Relaxed structures: P213 ZrOS(110) on Fd-3m Si(110)

1 cell of ZrOS(110) on 2 of Si(110), with [001] along [001]; the film is strained by −4.9% and −4.9% in the plane and +5.3% along its normal. The learned potential PET-MAD placed the film on the substrate, for up to three pairs of terminations. DFT then relaxed up to 6 Å on each side of the interface, with the rest of the substrate held and the rest of the film rigid, and the same atoms of each slab alone.

The interface (4 H, 20 O, 20 S, 48 Si and 20 Zr atoms), relaxed in r2SCAN+rVV10:
112
Lattice="0 5.431 0 -7.6806 0 0 0 0 60.48" pbc="T T F"
H -7.673 2.223 7.89
H -3.832 2.223 7.89
H -5.749 4.58 7.89
H -1.909 4.58 7.89
Si -5.753 0.02 9.106
Si -1.913 0.02 9.106
Si -7.672 1.355 9.107
Si -3.832 1.355 9.107
Si -7.675 2.723 11.007
Si -3.835 2.723 11.007
Si -5.754 4.077 11.005
Si -1.914 4.077 11.005
Si -5.758 0.004 12.92
Si -1.918 0.004 12.92
Si -7.677 1.359 12.919
Si -3.836 1.359 12.919
Si -3.84 2.716 14.834
Si 0 2.716 14.834
Si -5.76 4.073 14.834
Si -1.92 4.073 14.834
Si -5.76 0 16.754
Si -1.92 0 16.754
Si -3.84 1.358 16.754
Si 0 1.358 16.754
Si -3.84 2.716 18.674
Si 0 2.716 18.674
Si -5.76 4.073 18.674
Si -1.92 4.073 18.674
Si -5.76 0 20.594
Si -1.92 0 20.594
Si -3.84 1.358 20.594
Si 0 1.358 20.594
Si -3.84 2.716 22.514
Si 0 2.716 22.514
Si -5.76 4.073 22.514
Si -1.92 4.073 22.514
Si -5.76 0 24.434
Si -1.92 0 24.434
Si -3.84 1.358 24.434
Si 0 1.358 24.434
Si -3.848 2.723 26.344
Si -7.676 2.717 26.364
Si -5.759 4.082 26.366
Si -1.925 4.077 26.362
Si -1.942 0.013 28.276
Si -7.672 1.318 28.269
Si -3.858 1.384 28.271
Si -5.748 5.399 28.323
Si -3.796 2.833 30.125
Si -0.028 2.826 30.057
Si -1.879 4.231 30.276
Si -5.771 4.151 30.352
S -3.789 1.23 31.724
S -0.421 1.787 32.024
Zr -6.112 0.399 32.611
O -3.279 3.901 32.761
Zr -1.847 5.179 32.972
O -7.55 4.553 33.232
O -5.77 2.133 33.785
Zr -3.778 2.561 34.066
O -2.495 1.038 34.526
Zr -7.052 3.314 34.816
S -5.034 4.842 34.804
S -1.83 3.782 35.373
S -7.572 1.076 36.064
Zr -2.371 0.62 36.616
S -4.438 2.074 36.722
O -6.877 3.773 36.83
Zr -5.645 5.276 37.418
O -3.691 4.78 37.592
O -1.876 2.061 38.09
Zr -7.594 2.559 38.287
O -6.365 1.052 38.885
S -1.139 4.787 38.949
Zr -3.201 3.33 38.988
S -5.68 3.811 39.595
S -3.731 1.099 40.331
Zr -6.205 0.615 40.938
S -0.585 2.072 40.978
O -3.047 3.772 41.04
Zr -1.815 5.274 41.64
O -7.532 4.78 41.843
O -5.716 2.061 42.341
Zr -3.754 2.559 42.538
O -2.525 1.052 43.136
Zr -7.041 3.33 43.239
S -4.979 4.787 43.199
S -1.84 3.811 43.845
S -7.571 1.099 44.582
Zr -2.364 0.615 45.188
S -4.425 2.072 45.229
O -6.887 3.772 45.291
Zr -5.655 5.274 45.89
O -3.691 4.78 46.093
O -1.876 2.061 46.592
Zr -7.594 2.559 46.789
O -6.336 1.074 47.341
S -1.106 4.779 47.507
Zr -3.171 3.352 47.558
S -5.66 3.788 48.139
S -3.673 1.067 48.831
Zr -6.146 0.639 49.35
S -0.538 2.061 49.454
O -3.053 3.753 49.674
Zr -1.759 5.217 50.294
O -7.358 4.854 50.446
O -5.641 1.731 50.991
Zr -3.663 2.46 51.15
Zr -6.978 3.235 51.545
O -2.617 0.897 51.63
S -1.549 3.626 52.461
S -5.001 4.141 52.572

The strained slab of P213 ZrOS(110) alone (20 O, 20 S and 20 Zr atoms), relaxed in r2SCAN+rVV10:
60
Lattice="0 5.431 0 -7.6806 0 0 0 0 34.56" pbc="T T F"
S -0.558 1.495 6.808
S -4.014 0.955 6.936
Zr -6.264 0.587 7.831
O -2.935 3.665 7.759
Zr -1.902 5.244 8.222
O -7.601 4.532 8.414
O -5.889 2.187 8.957
Zr -3.801 2.56 9.084
O -2.513 1.09 9.707
S -5.014 4.832 9.929
Zr -7.099 3.414 10.04
S -1.892 3.825 10.562
S -7.591 1.12 11.238
Zr -2.4 0.667 11.814
S -4.46 2.108 11.88
O -6.904 3.836 12.046
Zr -5.648 5.327 12.607
O -3.706 4.82 12.788
O -1.891 2.101 13.286
Zr -7.609 2.599 13.483
O -6.38 1.093 14.081
S -1.154 4.827 14.144
Zr -3.216 3.37 14.184
S -5.695 3.851 14.79
S -3.746 1.14 15.527
Zr -6.22 0.655 16.133
S -0.6 2.113 16.174
O -3.062 3.812 16.236
Zr -1.83 5.314 16.835
O -7.547 4.82 17.038
O -5.731 2.101 17.537
Zr -3.769 2.599 17.734
O -2.54 1.093 18.331
Zr -7.056 3.37 18.434
S -4.995 4.827 18.395
S -1.855 3.851 19.041
S -7.586 1.14 19.778
Zr -2.379 0.655 20.384
S -4.44 2.113 20.424
O -6.902 3.812 20.487
Zr -5.67 5.314 21.086
O -3.706 4.82 21.289
O -1.891 2.101 21.787
Zr -7.609 2.599 21.985
O -6.351 1.114 22.537
S -1.121 4.82 22.702
Zr -3.186 3.392 22.754
S -5.675 3.828 23.335
S -3.688 1.107 24.027
Zr -6.161 0.68 24.545
S -0.553 2.101 24.65
O -3.068 3.793 24.87
Zr -1.774 5.257 25.489
O -7.373 4.895 25.642
O -5.656 1.771 26.187
Zr -3.678 2.501 26.346
Zr -6.993 3.275 26.741
O -2.632 0.937 26.825
S -1.564 3.667 27.656
S -5.016 4.181 27.768
